Relaxed structures from a DFT study of a free-standing 1.21 nm diameter [100] nanowire of NbP (I41md); 24 atoms per repeat

They can include metastable forms, forms that only their symmetry keeps from distorting, and reference structures, such as a clean host or a free molecule. Many lattices were held, and may come from another functional.

A wire (12 Nb and 12 P atoms), relaxed in PBEsol:
24
Lattice="3.3501 0 0 0 22.9 0 0 -11.45 19.832" pbc="T F F"
P 0 4.877 5.243
P 0 8.262 5.224
Nb 1.675 6.578 6.147
Nb 1.675 3.433 6.23
Nb 1.675 9.714 6.299
P 0 6.515 8.034
P 0 3.224 8.062
P 0 9.798 8.09
Nb 1.675 11.335 8.877
Nb 1.675 4.892 8.974
Nb 1.675 8.157 8.967
Nb 1.675 1.658 9.073
P 1.675 -0.059 10.7
P 1.675 9.903 10.813
P 1.675 3.238 10.894
P 1.675 6.563 10.876
Nb 0 1.563 11.797
Nb 0 4.908 11.81
Nb 0 8.241 11.796
P 1.675 1.753 13.705
P 1.675 4.917 13.675
P 1.675 8.094 13.701
Nb 0 3.315 14.502
Nb 0 6.52 14.496

A wire (12 Nb and 12 P atoms), relaxed in r2SCAN:
24
Lattice="3.3501 0 0 0 22.9 0 0 -11.45 19.832" pbc="T F F"
P 0 4.857 5.164
P 0 8.298 5.156
Nb 1.675 6.583 6.09
Nb 1.675 3.408 6.18
Nb 1.675 9.747 6.263
P 0 3.18 8.012
P 0 6.519 8.002
P 0 9.848 8.059
Nb 1.675 11.376 8.886
Nb 1.675 4.882 8.958
Nb 1.675 8.183 8.952
Nb 1.675 1.654 9.093
P 1.675 -0.111 10.681
P 1.675 9.925 10.826
P 1.675 3.226 10.92
P 1.675 6.573 10.881
Nb 0 1.506 11.808
Nb 0 8.271 11.825
Nb 0 4.913 11.854
P 1.675 1.688 13.756
P 1.675 4.913 13.752
P 1.675 8.14 13.768
Nb 0 3.278 14.543
Nb 0 6.541 14.554

A wire (12 Nb and 12 P atoms, net moment 2.6 μB), relaxed in r2SCAN:
24
Lattice="3.3501 0 0 0 22.9 0 0 -11.45 19.832" pbc="T F F"
P 0 4.885 5.119
P 0 8.297 5.144
Nb 1.675 6.59 6.082
Nb 1.675 3.43 6.164
Nb 1.675 9.754 6.244
P 0 3.171 8.01
P 0 6.517 7.997
P 0 9.856 8.052
Nb 1.675 11.378 8.891
Nb 1.675 4.876 8.967
Nb 1.675 8.184 8.96
Nb 1.675 1.634 9.094
P 1.675 -0.11 10.7
P 1.675 9.923 10.836
P 1.675 3.221 10.921
P 1.675 6.567 10.886
Nb 0 1.506 11.822
Nb 0 8.265 11.823
Nb 0 4.908 11.856
P 1.675 1.679 13.772
P 1.675 4.923 13.754
P 1.675 8.124 13.766
Nb 0 3.28 14.554
Nb 0 6.542 14.571
